Relaxed structures from a DFT study of Si on C's site near the interface of SiO2 on 4H-SiC(11-20)

They can include metastable forms and reference structures, such as a clean host or a free molecule. Learned potentials proposed many of the starting structures, and made any amorphous part.

A periodic cell (C79H4O57Si107, charge +1, net moment 1 μB), relaxed in r2SCAN:
247
Lattice="10.6618 0 0 0 10.0772 0 0.455 0.5969 26.1351" pbc="T T T"
Si 3.04 0.265 0.408
C 8.135 2.058 0.574
C 2.958 2.157 0.606
C 6.488 9.492 0.619
Si 4.622 5.173 0.738
C 4.6 7.038 0.685
C 10.073 7.22 0.709
Si 6.383 7.593 0.669
Si 8.182 0.166 0.761
Si 1.125 2.644 0.821
Si 6.369 2.697 0.794
C 0.988 4.533 0.781
C 6.383 4.564 0.815
Si 9.966 5.335 0.792
Si 1.131 7.729 0.951
O 0.908 9.414 1.151
C 3.667 9.636 2.12
Si 5.479 0.141 2.166
Si 3.756 2.703 2.238
Si 9.054 2.707 2.159
C 7.3 7.093 2.232
Si 3.742 7.724 2.242
Si 9.066 7.756 2.247
C 0.171 2.008 2.266
C 5.5 2.032 2.281
C 3.727 4.575 2.264
C 9.074 4.604 2.276
Si 1.953 5.183 2.307
Si 7.286 5.207 2.316
C 9.039 9.638 2.296
Si 0.119 0.139 2.406
C 1.989 7.071 2.384
Si 2.829 0.175 3.741
C 8.171 2.083 3.741
C 6.368 9.612 3.737
Si 8.136 0.19 3.804
C 2.83 2.066 3.753
Si 1.058 2.684 3.824
Si 6.388 2.683 3.808
C 1.052 4.564 3.823
C 6.383 4.574 3.822
Si 4.614 5.216 3.804
Si 9.942 5.207 3.826
C 4.629 7.116 3.778
C 9.943 7.108 3.791
Si 6.402 7.729 3.78
Si 1.06 7.717 3.876
C 1.056 9.608 3.86
Si 5.484 0.169 5.305
C 0.157 2.064 5.343
C 5.494 2.062 5.329
Si 3.719 2.688 5.317
Si 9.045 2.696 5.319
C 3.72 4.579 5.329
C 9.048 4.582 5.344
C 7.275 7.106 5.321
Si 3.725 7.731 5.326
Si 9.045 7.734 5.337
C 3.711 9.618 5.288
C 9.034 9.626 5.331
Si 0.154 0.173 5.378
Si 1.945 5.202 5.364
Si 7.271 5.21 5.354
C 1.951 7.095 5.375
C 2.821 2.068 6.845
C 6.371 9.62 6.845
Si 2.821 0.173 6.852
Si 8.146 0.176 6.871
C 8.151 2.07 6.852
Si 1.045 2.693 6.888
Si 6.375 2.692 6.876
C 1.049 4.579 6.887
C 6.379 4.58 6.878
Si 4.605 5.212 6.875
Si 9.936 5.214 6.883
C 4.608 7.107 6.854
C 9.937 7.109 6.867
Si 1.052 7.729 6.9
Si 6.382 7.732 6.863
C 1.045 9.618 6.89
C 0.148 2.071 8.419
C 5.48 2.069 8.405
Si 3.704 2.692 8.395
Si 9.035 2.697 8.405
C 3.713 4.58 8.404
C 9.044 4.584 8.407
Si 1.939 5.213 8.428
Si 7.268 5.215 8.416
C 1.941 7.107 8.42
C 7.271 7.109 8.394
Si 3.716 7.731 8.395
Si 9.044 7.735 8.409
C 3.705 9.619 8.385
C 9.034 9.624 8.401
Si 0.148 10.255 8.425
Si 5.48 10.252 8.395
C 2.806 2.066 9.915
C 8.137 2.072 9.934
C 6.379 4.583 9.949
Si 4.604 5.212 9.946
Si 9.935 5.217 9.944
C 4.609 7.105 9.914
C 9.94 7.111 9.938
Si 6.384 7.735 9.932
C 6.363 9.624 9.931
Si 2.808 10.25 9.932
Si 8.139 10.254 9.939
Si 1.033 2.698 9.969
Si 6.363 2.695 9.955
C 1.048 4.584 9.959
Si 1.05 7.737 9.955
C 1.031 9.628 9.954
Si 3.719 7.722 11.445
C 5.458 2.076 11.492
C 10.788 2.089 11.521
Si 3.684 2.69 11.45
Si 9.018 2.7 11.473
C 3.711 4.571 11.475
C 9.05 4.588 11.472
Si 1.945 5.22 11.499
Si 7.273 5.217 11.485
C 1.944 7.112 11.478
C 7.295 7.113 11.457
Si 9.065 7.744 11.48
C 3.693 9.612 11.465
C 9.022 9.63 11.47
Si 5.457 10.261 11.47
Si 10.797 10.267 11.494
C 2.748 2.046 12.924
C 4.661 7.046 12.914
C 8.092 2.056 12.993
C 6.39 4.582 13.037
Si 4.608 5.17 13.022
Si 9.962 5.243 12.992
C 9.964 7.124 13.024
Si 6.395 7.749 12.969
Si 1.083 7.754 13.03
C 1.011 9.629 13.024
C 6.317 9.64 12.998
Si 2.776 10.245 13
Si 8.094 10.236 13.003
Si 1.031 2.737 13.072
Si 6.342 2.7 13.051
C 1.092 4.634 13.069
Si 8.981 2.744 14.432
Si 3.862 7.694 14.408
Si 3.575 2.606 14.452
C 9.043 4.622 14.495
Si 7.292 5.311 14.521
C 2.081 7.222 14.55
C 7.268 7.171 14.516
C 3.732 9.537 14.485
C 8.995 9.566 14.484
Si 10.702 10.232 14.519
C 10.725 2.047 14.58
C 5.364 2.054 14.575
C 3.73 4.511 14.601
Si 1.998 5.339 14.624
Si 9.029 7.71 14.554
Si 5.457 10.239 14.587
H 8.507 9.95 15.388
H 2.875 2.092 15.644
O 4.757 7.277 15.746
O 3.07 9.506 15.81
O 6.204 9.486 15.843
O 8.438 2.337 15.939
O 5.477 2.706 15.89
O 6.434 5.023 15.885
O 0.968 5.066 15.854
Si 10.019 5.309 15.944
O 9.7 6.922 15.882
O 0.567 9.495 15.877
O 0.338 2.437 15.987
Si 4.988 4.296 16.001
Si 6.291 7.84 15.973
Si 1.792 8.44 15.963
Si 9.671 2.781 16.924
O 9.603 4.395 17.238
O 4.321 4.612 17.428
O 6.915 7.523 17.436
O 1.665 7.66 17.358
O 9.631 1.954 18.277
Si 7.099 8.173 18.912
Si 4.536 4.269 18.981
Si 1.691 7.836 18.951
O 8.543 8.92 19.01
O 5.792 9.114 19.151
O 4.186 2.732 19.279
O 3.273 8.019 19.285
O 6.094 4.424 19.36
O 0.585 8.953 19.371
O 3.577 10.409 19.73
Si 9.261 2.092 19.835
O 1.321 6.498 19.786
O 3.621 5.212 19.898
Si 4.361 9.036 19.899
Si 9.787 9.229 20.022
O 1.767 2.229 20.091
O 7.71 2.445 20.064
O 7.088 7.092 20.101
Si 3.313 1.802 20.238
O 9.663 0.689 20.499
O 10.104 3.28 20.53
Si 6.866 3.706 20.588
Si 2.376 5.752 20.763
Si 0.915 3.115 21.133
O 7.731 4.87 21.285
O 1.582 4.536 21.446
O 9.659 8.379 21.392
Si 7.044 6.311 21.504
O 4.615 8.647 21.456
O 5.83 3.243 21.719
O 3.684 1.862 21.824
O 2.93 6.676 21.978
O 5.518 6.24 22.062
Si 4.359 7.332 22.363
O 0.889 2.337 22.548
Si 5.017 2.237 22.646
O 7.867 7.023 22.684
Si 8.853 8.276 22.777
O 5.91 0.95 22.996
O 8.012 9.594 23.15
Si 7.224 0.695 23.9
O 8.168 2.014 23.906
O 4.392 7.77 23.925
O 4.621 2.936 24.045
O 9.855 7.949 23.999
Si 1.013 2.847 24.062
O 10.26 3.513 24.44
O 2.254 3.878 24.373
O 7.731 4.495 24.448
O 0.904 9.676 24.691
Si 8.721 3.21 24.838
Si 3.716 3.695 25.121
Si 1.611 0.947 25.229
Si 10.268 8.831 25.26
Si 4.084 8.318 25.398
O 6.638 10.542 25.403
O 4.337 5.143 25.524
Si 7.83 5.751 25.507
O 7.48 7.373 25.48
O 4.258 9.94 25.468
O 9.346 10.127 25.607
O 9.437 5.623 25.694
H 6.066 2.864 25.755
O 2.518 8.003 25.791
H 1.959 5.506 26.029

A periodic cell (C79H4O57Si107), relaxed in r2SCAN:
247
Lattice="10.6618 0 0 0 10.0772 0 0.455 0.5969 26.1351" pbc="T T T"
C 8.117 2.136 0.539
C 4.565 7.073 0.622
C 10.118 7.284 0.645
Si 6.355 7.648 0.647
C 6.451 9.543 0.607
Si 8.19 0.232 0.686
C 2.763 2.252 0.741
Si 1.312 7.493 0.673
Si 6.343 2.744 0.795
C 0.89 4.575 0.829
C 6.369 4.614 0.844
Si 4.611 5.181 0.783
Si 9.911 5.406 0.787
Si 0.968 2.736 0.856
Si 2.429 0.436 0.974
Si 5.447 0.197 2.145
Si 9.014 2.792 2.168
C 7.312 7.166 2.2
Si 3.709 7.763 2.196
Si 9.12 7.835 2.18
C 3.65 9.666 2.192
C 9.132 9.72 2.194
Si 0.288 0.305 2.288
C 5.458 2.085 2.281
Si 3.702 2.759 2.266
C 3.701 4.623 2.3
C 9.034 4.686 2.286
Si 1.917 5.209 2.315
Si 7.27 5.282 2.325
C 1.982 7.084 2.323
C 0.097 2.165 2.35
Si 8.181 0.248 3.736
C 8.14 2.142 3.738
C 4.629 7.173 3.748
Si 6.409 7.792 3.745
C 6.39 9.673 3.705
Si 2.831 0.21 3.805
C 2.803 2.109 3.792
Si 6.36 2.734 3.8
C 6.364 4.63 3.828
Si 4.599 5.276 3.812
Si 9.928 5.273 3.816
C 9.942 7.172 3.759
Si 1.059 7.777 3.801
C 1.063 9.66 3.842
Si 1.024 2.755 3.85
C 1.037 4.628 3.853
Si 0.155 0.219 5.349
Si 5.504 0.221 5.289
C 5.482 2.114 5.334
Si 3.704 2.74 5.328
Si 9.033 2.747 5.309
C 3.71 4.633 5.342
C 9.038 4.636 5.342
Si 7.263 5.264 5.346
C 1.949 7.159 5.337
C 7.274 7.161 5.302
Si 3.729 7.781 5.304
Si 9.047 7.79 5.302
C 3.732 9.666 5.322
C 9.036 9.68 5.301
C 0.143 2.112 5.365
Si 1.938 5.267 5.362
Si 8.152 0.225 6.847
C 4.61 7.153 6.844
C 9.937 7.161 6.848
Si 6.385 7.78 6.843
C 6.38 9.668 6.839
Si 2.825 0.221 6.861
C 2.815 2.115 6.862
C 8.146 2.119 6.853
Si 1.037 2.741 6.893
Si 6.37 2.74 6.871
C 1.044 4.63 6.891
C 6.376 4.629 6.879
Si 4.602 5.259 6.874
Si 9.931 5.264 6.873
Si 1.054 7.782 6.87
C 1.046 9.669 6.882
Si 0.152 0.222 8.415
Si 5.485 0.218 8.386
C 0.146 2.116 8.431
C 5.48 2.113 8.407
Si 3.702 2.736 8.398
Si 9.034 2.741 8.402
C 3.711 4.625 8.409
C 9.043 4.63 8.405
Si 1.937 5.258 8.423
Si 7.268 5.259 8.409
C 1.941 7.154 8.405
C 7.273 7.154 8.382
Si 3.718 7.775 8.382
Si 9.048 7.781 8.39
C 3.709 9.663 8.394
C 9.038 9.669 8.39
C 2.807 2.106 9.923
C 8.14 2.113 9.94
C 6.38 4.624 9.947
Si 4.604 5.252 9.943
Si 9.936 5.257 9.938
C 4.611 7.145 9.907
C 9.942 7.153 9.928
Si 1.052 7.778 9.942
Si 6.387 7.775 9.918
C 6.368 9.665 9.925
Si 2.812 10.29 9.933
Si 8.144 10.295 9.929
Si 1.033 2.738 9.973
Si 6.364 2.735 9.951
C 1.049 4.625 9.962
C 1.034 9.67 9.954
C 7.299 7.149 11.445
Si 3.721 7.759 11.436
C 5.463 2.112 11.492
C 10.791 2.126 11.535
Si 3.686 2.726 11.453
Si 9.022 2.737 11.481
C 3.714 4.608 11.478
C 9.053 4.625 11.473
Si 1.947 5.256 11.498
Si 7.276 5.253 11.478
C 1.946 7.15 11.473
Si 9.069 7.781 11.469
C 3.697 9.649 11.469
C 9.026 9.667 11.468
Si 5.462 10.297 11.463
Si 10.8 10.304 11.495
C 2.75 2.079 12.931
C 4.665 7.079 12.905
C 8.104 2.091 13.014
Si 6.35 2.731 13.046
C 6.395 4.614 13.034
Si 4.614 5.202 13.021
Si 9.965 5.274 12.991
C 9.968 7.157 13.018
Si 1.086 7.787 13.027
Si 6.4 7.781 12.953
C 1.012 9.663 13.032
C 6.324 9.671 12.992
Si 2.778 10.277 13.002
Si 8.103 10.27 13.003
Si 1.034 2.769 13.088
C 1.097 4.666 13.071
Si 3.863 7.724 14.397
Si 3.584 2.635 14.452
Si 8.989 2.771 14.47
C 9.049 4.651 14.501
Si 7.298 5.341 14.514
C 2.086 7.248 14.547
C 7.275 7.201 14.497
Si 9.034 7.742 14.545
C 3.732 9.565 14.486
C 9.003 9.598 14.488
Si 10.714 10.256 14.54
C 5.372 2.079 14.564
C 10.736 2.076 14.619
C 3.741 4.539 14.607
Si 2.006 5.367 14.622
Si 5.459 10.266 14.575
H 8.507 9.975 15.39
H 2.895 2.122 15.652
O 4.76 7.302 15.73
O 3.076 9.526 15.815
O 6.205 9.512 15.832
O 5.508 2.725 15.876
O 0.973 5.095 15.85
O 6.442 5.055 15.88
Si 10.026 5.347 15.941
O 9.709 6.959 15.873
Si 6.293 7.865 15.944
O 0.575 9.498 15.893
O 8.461 2.376 15.991
O 0.348 2.461 16.033
Si 5.007 4.309 16.002
Si 1.808 8.448 15.981
Si 9.69 2.832 16.981
O 9.614 4.455 17.246
O 4.359 4.567 17.445
O 6.929 7.524 17.386
O 1.715 7.643 17.367
O 9.673 2.085 18.381
Si 7.148 8.104 18.881
O 8.575 8.883 18.949
Si 4.49 4.087 18.973
Si 1.727 7.711 18.977
O 3.967 2.579 19.156
O 5.822 8.979 19.233
O 3.301 7.91 19.333
O 6.039 4.133 19.406
O 0.604 8.802 19.41
O 1.343 6.345 19.767
Si 9.285 2.016 19.946
O 3.586 5.027 19.891
O 3.639 10.28 19.901
O 7.263 6.937 19.969
Si 4.398 8.891 19.999
Si 9.795 9.12 20.011
O 7.714 2.28 20.173
Si 3.257 1.683 20.282
O 1.668 1.955 20.295
O 9.718 0.573 20.471
Si 6.874 3.56 20.669
Si 2.352 5.556 20.768
O 10.085 3.076 20.852
O 7.824 4.75 21.2
Si 0.924 2.885 21.393
Si 7.13 6.191 21.385
O 9.572 8.298 21.377
O 1.573 4.353 21.482
O 4.657 8.443 21.534
O 5.562 5.999 21.729
O 3.683 1.96 21.812
O 5.904 3.21 21.892
O 2.96 6.475 21.956
Si 4.448 7.021 22.286
O 7.779 6.987 22.625
Si 4.966 2.227 22.733
Si 8.759 8.256 22.77
O 1.021 2.224 22.883
O 5.794 0.883 23.006
O 7.913 9.58 23.125
Si 7.104 0.654 23.918
O 4.691 7.121 23.877
O 7.998 2.014 23.964
O 9.793 7.991 23.972
O 4.487 2.844 24.139
O 10.031 3.716 24.089
Si 0.854 3.098 24.235
O 2.209 4.008 24.41
O 7.593 4.569 24.443
O 3.637 9.315 24.611
O 0.934 9.694 24.61
Si 8.612 3.288 24.765
Si 3.616 3.66 25.216
Si 4.026 7.822 25.162
Si 10.276 8.898 25.207
Si 2.327 9.83 25.439
O 6.419 10.446 25.39
Si 7.772 5.802 25.514
O 7.453 7.423 25.462
O 9.289 10.155 25.514
O 4.373 5.041 25.616
O 2.569 7.17 25.611
O 0.771 2.44 25.73
O 9.38 5.653 25.694
H 6.03 2.897 25.768
H 1.88 5.497 26.076

A periodic cell (C79H4O57Si107, charge -1, net moment 1 μB), relaxed in r2SCAN:
247
Lattice="10.6618 0 0 0 10.0772 0 0.455 0.5969 26.1351" pbc="T T T"
Si 0.989 9.732 0.305
Si 3.062 0.247 0.516
C 8.152 2.102 0.528
C 2.962 2.179 0.58
C 6.445 9.536 0.626
Si 8.157 0.187 0.73
Si 4.62 5.207 0.735
C 4.597 7.075 0.667
C 10.063 7.185 0.701
Si 6.373 7.639 0.672
Si 1.116 2.641 0.808
Si 6.375 2.722 0.786
C 0.971 4.525 0.786
C 6.375 4.592 0.829
Si 9.945 5.331 0.797
Si 1.224 7.595 0.824
Si 5.491 0.156 2.177
Si 3.766 2.712 2.203
Si 9.054 2.752 2.155
C 7.298 7.125 2.224
Si 3.746 7.739 2.239
Si 9.08 7.781 2.223
C 3.723 9.639 2.17
Si 0.086 0.249 2.274
C 5.515 2.049 2.279
C 0.152 2.124 2.294
C 3.729 4.581 2.253
C 9.051 4.634 2.284
Si 1.949 5.173 2.304
Si 7.28 5.244 2.318
C 9.001 9.664 2.273
C 2.01 7.034 2.361
Si 2.82 0.191 3.713
C 2.832 2.086 3.737
C 8.171 2.102 3.736
Si 8.135 0.207 3.791
Si 1.049 2.715 3.816
Si 6.393 2.703 3.798
C 1.05 4.588 3.834
C 6.381 4.595 3.823
Si 4.611 5.235 3.792
Si 9.941 5.233 3.815
C 4.633 7.129 3.775
C 9.941 7.131 3.777
Si 1.06 7.746 3.807
Si 6.401 7.758 3.765
C 1.046 9.634 3.759
C 6.373 9.636 3.753
Si 0.162 0.182 5.313
Si 5.482 0.191 5.296
C 0.164 2.077 5.339
C 5.495 2.084 5.326
Si 3.717 2.707 5.295
Si 9.052 2.712 5.302
C 3.718 4.598 5.323
C 9.049 4.6 5.341
Si 1.945 5.236 5.346
Si 7.272 5.233 5.342
C 1.943 7.128 5.342
C 7.276 7.127 5.313
Si 3.718 7.757 5.301
Si 9.05 7.758 5.315
C 3.703 9.643 5.284
C 9.042 9.644 5.316
Si 2.824 0.191 6.836
Si 8.152 0.191 6.847
C 2.825 2.086 6.839
C 8.155 2.087 6.848
C 4.604 7.127 6.841
Si 6.381 7.753 6.845
C 6.373 9.639 6.841
Si 1.049 2.709 6.871
Si 6.378 2.709 6.863
C 1.053 4.599 6.879
C 6.38 4.598 6.874
Si 4.605 5.232 6.857
Si 9.939 5.233 6.868
C 9.936 7.128 6.857
Si 1.05 7.754 6.864
C 1.046 9.639 6.861
Si 0.154 0.195 8.398
C 0.154 2.088 8.415
C 5.486 2.083 8.403
Si 3.708 2.707 8.379
Si 9.04 2.712 8.392
C 3.715 4.597 8.396
C 9.048 4.6 8.401
Si 1.94 5.231 8.408
Si 7.271 5.232 8.401
C 1.939 7.126 8.401
C 7.27 7.125 8.384
Si 3.716 7.751 8.375
Si 9.044 7.753 8.388
C 3.707 9.637 8.381
C 9.038 9.641 8.393
Si 5.483 10.264 8.381
C 2.812 2.079 9.912
C 8.145 2.087 9.935
Si 6.369 2.708 9.943
C 6.384 4.597 9.942
Si 4.607 5.226 9.929
Si 9.939 5.231 9.929
C 4.609 7.119 9.903
C 9.941 7.126 9.927
Si 1.052 7.753 9.933
Si 6.384 7.751 9.913
C 1.034 9.643 9.942
C 6.367 9.639 9.928
Si 2.813 10.261 9.918
Si 8.146 10.268 9.927
Si 1.038 2.711 9.956
C 1.052 4.598 9.952
Si 3.691 2.7 11.44
C 7.297 7.125 11.444
Si 3.72 7.736 11.427
C 5.467 2.087 11.49
C 10.795 2.1 11.521
Si 9.025 2.711 11.472
C 3.717 4.583 11.467
C 9.055 4.599 11.467
Si 1.95 5.231 11.483
Si 7.277 5.229 11.469
C 1.945 7.125 11.466
Si 9.068 7.758 11.463
C 3.697 9.625 11.465
C 9.027 9.643 11.467
Si 5.463 10.272 11.463
Si 10.802 10.278 11.479
C 2.755 2.055 12.922
C 4.666 7.057 12.901
C 8.105 2.067 13.01
Si 6.35 2.707 13.045
C 6.396 4.59 13.029
Si 4.615 5.18 13.007
Si 9.966 5.25 12.98
C 9.968 7.133 13.013
Si 1.087 7.765 13.013
Si 6.402 7.76 12.95
C 1.016 9.64 13.021
C 6.326 9.649 12.998
Si 8.103 10.245 12.998
Si 2.783 10.253 12.997
Si 1.038 2.745 13.068
C 1.099 4.642 13.059
Si 3.584 2.613 14.443
Si 3.866 7.701 14.392
Si 8.993 2.749 14.457
C 9.051 4.629 14.494
Si 7.298 5.317 14.506
C 2.087 7.226 14.535
C 7.276 7.177 14.5
Si 9.035 7.721 14.535
C 3.734 9.543 14.489
C 9.005 9.577 14.484
Si 10.715 10.237 14.52
C 5.372 2.058 14.571
C 10.74 2.056 14.596
C 3.74 4.518 14.593
Si 2.007 5.346 14.604
Si 5.463 10.241 14.581
H 8.516 9.954 15.389
H 2.89 2.104 15.641
O 4.762 7.274 15.73
O 0.977 5.078 15.837
O 3.08 9.49 15.824
O 6.207 9.481 15.842
O 5.488 2.712 15.889
O 6.442 5.029 15.873
Si 10.03 5.332 15.927
O 9.71 6.942 15.868
O 0.579 9.49 15.879
O 0.367 2.447 16.005
O 8.479 2.355 15.987
Si 4.995 4.301 15.992
Si 6.297 7.833 15.953
Si 1.798 8.425 15.961
Si 9.718 2.818 16.958
O 9.628 4.439 17.237
O 1.658 7.614 17.343
O 4.331 4.615 17.422
O 6.931 7.481 17.404
O 9.741 2.071 18.358
Si 1.702 7.768 18.943
Si 7.121 8.118 18.885
Si 4.523 4.251 18.976
O 8.565 8.863 18.963
O 5.815 9.057 19.113
O 3.277 8.004 19.242
O 3.993 2.771 19.266
O 6.095 4.294 19.322
O 0.591 8.878 19.36
O 3.665 10.4 19.654
O 1.359 6.429 19.796
Si 9.324 2.08 19.916
O 3.701 5.27 19.897
Si 4.383 8.998 19.86
Si 9.791 9.166 20
O 7.764 2.425 20.091
O 7.113 7.041 20.074
Si 3.294 1.732 20.259
O 1.704 1.995 20.262
O 9.669 0.621 20.466
Si 6.875 3.664 20.595
O 10.144 3.156 20.792
Si 2.421 5.688 20.783
Si 0.983 2.962 21.338
O 7.734 4.849 21.262
O 1.702 4.401 21.42
O 9.642 8.329 21.365
O 4.618 8.607 21.409
Si 7.065 6.295 21.504
O 5.819 3.221 21.705
O 3.729 1.789 21.811
O 5.534 6.219 22.031
O 2.947 6.636 21.991
Si 4.38 7.312 22.358
Si 5.02 2.222 22.667
O 7.882 7.021 22.674
O 1.064 2.285 22.813
Si 8.862 8.288 22.777
O 5.929 0.95 22.997
O 8.007 9.606 23.11
Si 7.231 0.691 23.926
O 8.145 2.036 23.913
O 4.484 7.796 23.885
O 4.579 2.96 24.018
O 9.921 8.008 23.952
O 10.113 3.753 24.099
Si 0.931 3.128 24.183
O 2.274 4.043 24.35
O 7.635 4.556 24.432
Si 8.691 3.303 24.77
O 0.865 9.799 24.96
Si 3.712 3.742 25.125
Si 10.239 8.838 25.289
Si 4.037 8.288 25.359
O 4.073 9.93 25.41
O 6.547 10.531 25.39
O 4.388 5.172 25.501
Si 7.798 5.782 25.521
O 7.485 7.407 25.48
O 0.882 2.4 25.65
O 2.559 7.627 25.65
O 9.161 10.033 25.558
O 9.402 5.59 25.701
H 6.056 2.894 25.753
H 1.949 5.535 26.057

A periodic cell (C79H4O57Si107), relaxed in r2SCAN:
247
Lattice="10.6618 0 0 0 10.0772 0 0.455 0.5969 26.1351" pbc="T T T"
Si 2.897 0.171 0.479
C 8.09 2.043 0.599
C 2.854 2.073 0.645
C 6.439 9.459 0.622
Si 4.551 5.136 0.731
C 4.538 7.013 0.682
Si 6.336 7.558 0.666
Si 8.134 0.158 0.768
Si 6.328 2.666 0.809
C 0.918 4.446 0.781
C 6.326 4.538 0.814
Si 9.934 5.309 0.805
C 10.028 7.194 0.767
Si 1.019 2.534 0.874
Si 1.052 7.908 1.008
Si 5.429 0.104 2.166
Si 3.697 2.646 2.236
Si 9.033 2.659 2.188
C 7.248 7.051 2.237
C 3.624 9.58 2.163
C 5.451 1.994 2.296
C 3.672 4.532 2.268
C 9.029 4.564 2.285
Si 1.89 5.146 2.283
Si 7.24 5.165 2.317
Si 3.693 7.677 2.259
Si 9.014 7.719 2.261
C 9.009 9.598 2.285
Si 0.149 10.111 2.338
C 0.142 1.97 2.382
C 1.938 7.048 2.372
C 6.338 9.57 3.739
Si 2.793 0.126 3.767
Si 8.117 0.15 3.797
C 2.797 2.019 3.781
C 8.129 2.041 3.761
Si 6.348 2.636 3.813
C 1.017 4.531 3.834
C 6.341 4.528 3.828
Si 4.57 5.166 3.802
Si 9.904 5.168 3.827
C 4.591 7.066 3.789
C 9.905 7.069 3.807
Si 6.362 7.687 3.78
Si 1.02 2.639 3.865
Si 1.031 7.67 3.881
C 1.033 9.551 3.877
Si 5.459 0.124 5.307
C 5.463 2.016 5.344
Si 3.689 2.641 5.325
Si 9.015 2.651 5.325
C 3.688 4.532 5.339
C 7.244 7.063 5.325
Si 3.695 7.685 5.332
Si 9.016 7.691 5.339
C 3.687 9.572 5.309
C 9.006 9.582 5.334
Si 0.127 0.131 5.373
C 0.126 2.022 5.385
C 9.015 4.538 5.351
Si 1.915 5.16 5.363
Si 7.239 5.166 5.351
C 1.924 7.048 5.386
C 2.795 2.022 6.861
C 8.123 2.025 6.862
Si 1.018 2.648 6.904
Si 6.349 2.646 6.878
C 1.023 4.534 6.895
C 6.353 4.536 6.883
Si 4.579 5.166 6.874
Si 9.91 5.169 6.88
C 4.585 7.061 6.862
C 9.912 7.065 6.873
Si 1.027 7.686 6.901
Si 6.357 7.687 6.862
C 1.02 9.573 6.897
C 6.349 9.575 6.851
Si 2.796 10.205 6.859
Si 8.123 10.209 6.868
C 5.457 2.023 8.413
C 10.787 2.026 8.437
Si 3.682 2.646 8.398
Si 9.013 2.651 8.4
C 3.692 4.535 8.409
C 9.023 4.539 8.407
Si 1.918 5.169 8.426
Si 7.248 5.17 8.411
C 1.922 7.063 8.426
C 7.252 7.064 8.397
Si 3.697 7.686 8.397
Si 9.025 7.691 8.407
C 3.686 9.573 8.395
C 9.014 9.578 8.403
Si 5.46 10.206 8.395
Si 10.79 10.21 8.425
C 2.787 2.02 9.923
C 8.117 2.026 9.927
C 6.362 4.538 9.948
Si 4.587 5.166 9.943
Si 9.92 5.173 9.935
C 4.594 7.059 9.92
C 9.926 7.066 9.938
Si 6.368 7.69 9.931
C 6.347 9.579 9.934
Si 2.792 10.205 9.934
Si 8.123 10.209 9.934
Si 6.343 2.649 9.952
Si 1.015 2.653 9.972
C 1.032 4.54 9.964
Si 1.035 7.692 9.956
C 1.016 9.582 9.957
Si 3.708 7.677 11.448
C 5.439 2.029 11.492
C 10.774 2.044 11.525
Si 3.668 2.644 11.45
Si 9.003 2.655 11.453
C 3.699 4.526 11.476
C 9.039 4.544 11.463
Si 1.936 5.175 11.497
Si 7.261 5.171 11.475
C 1.935 7.067 11.482
C 7.284 7.068 11.458
Si 9.055 7.699 11.475
C 3.681 9.566 11.468
C 9.011 9.584 11.467
Si 5.443 10.215 11.469
Si 10.785 10.221 11.491
C 2.737 2.001 12.93
C 4.652 7.001 12.921
C 8.071 2.006 12.955
Si 6.326 2.653 13.042
C 6.38 4.536 13.027
Si 4.599 5.125 13.018
Si 9.96 5.202 12.974
C 9.961 7.081 13.018
Si 1.08 7.708 13.033
Si 6.387 7.704 12.969
C 1.005 9.582 13.021
C 6.308 9.593 12.998
Si 2.77 10.199 13
Si 8.084 10.188 12.993
Si 1.021 2.693 13.07
C 1.088 4.59 13.069
Si 8.964 2.705 14.369
Si 3.865 7.647 14.423
Si 3.567 2.562 14.455
C 9.043 4.577 14.463
Si 7.297 5.267 14.496
C 7.266 7.126 14.515
Si 9.027 7.659 14.548
C 3.731 9.491 14.484
C 8.986 9.517 14.477
Si 10.69 10.185 14.505
C 5.356 2.006 14.576
C 10.698 1.997 14.558
C 3.728 4.466 14.601
Si 1.991 5.292 14.631
C 2.078 7.176 14.565
Si 5.456 10.19 14.589
H 8.501 9.902 15.382
H 2.859 2.056 15.647
O 8.355 2.298 15.838
O 4.772 7.237 15.76
O 6.207 9.44 15.848
O 3.067 9.474 15.806
O 5.461 2.656 15.894
O 0.956 5.003 15.858
O 6.462 4.959 15.863
Si 10.005 5.243 15.928
O 9.697 6.86 15.872
O 0.561 9.458 15.864
O 10.927 2.378 15.975
Si 5.007 4.254 15.984
Si 6.311 7.795 15.991
Si 1.791 8.41 15.967
Si 9.561 2.705 16.862
O 9.541 4.316 17.199
O 4.394 4.633 17.407
O 6.979 7.478 17.444
O 1.679 7.683 17.393
O 9.378 1.8 18.149
Si 7.192 8.128 18.929
Si 1.708 8.152 18.935
Si 4.603 4.544 18.991
O 8.566 8.988 19.005
O 3.203 8.681 19.16
O 5.872 9.012 19.169
O 0.53 9.206 19.238
O 6.154 4.496 19.409
O 3.945 3.197 19.508
Si 9.226 2.16 19.71
O 3.882 5.826 19.66
O 4.279 0.746 19.899
O 1.476 6.914 19.936
Si 4.485 9.245 19.934
O 10.228 3.394 19.987
Si 9.787 9.385 20.009
O 1.796 1.975 20.103
O 7.723 2.529 20.106
O 7.299 7.081 20.148
Si 3.391 1.974 20.365
O 9.641 0.836 20.506
Si 2.572 5.953 20.613
Si 0.967 3.223 20.749
Si 6.871 3.761 20.666
O 1.863 4.541 20.733
O 7.786 4.866 21.386
O 9.767 8.547 21.385
O 4.543 8.647 21.437
Si 7.254 6.369 21.595
O 5.817 3.269 21.764
O 3.591 2.055 21.975
O 3.097 6.517 22.04
O 5.742 6.421 22.19
O 0.651 2.952 22.262
Si 4.44 7.356 22.406
Si 5 2.282 22.73
O 8.223 7 22.714
Si 9.031 8.387 22.809
O 5.863 0.946 22.992
O 7.966 9.552 23.14
Si 0.928 2.779 23.809
Si 7.176 0.656 23.907
O 1.315 1.177 23.895
O 8.092 1.986 23.921
O 4.352 7.822 23.949
O 10.149 8.258 23.974
O 4.666 2.955 24.147
O 10.211 3.428 24.378
O 2.183 3.683 24.38
O 7.705 4.464 24.464
Si 8.701 3.17 24.842
Si 3.619 3.609 25.171
Si 1.334 0.607 25.446
Si 4.016 8.36 25.423
Si 10.353 8.949 25.418
O 6.582 10.474 25.398
Si 7.798 5.721 25.515
O 7.437 7.343 25.471
O 4.205 9.978 25.488
O 4.209 5.089 25.562
O 9.234 10.124 25.573
O 9.411 5.631 25.688
H 6.033 2.805 25.782
O 2.425 8.1 25.797
H 1.887 5.413 26.025
O 0.678 2.031 26.054
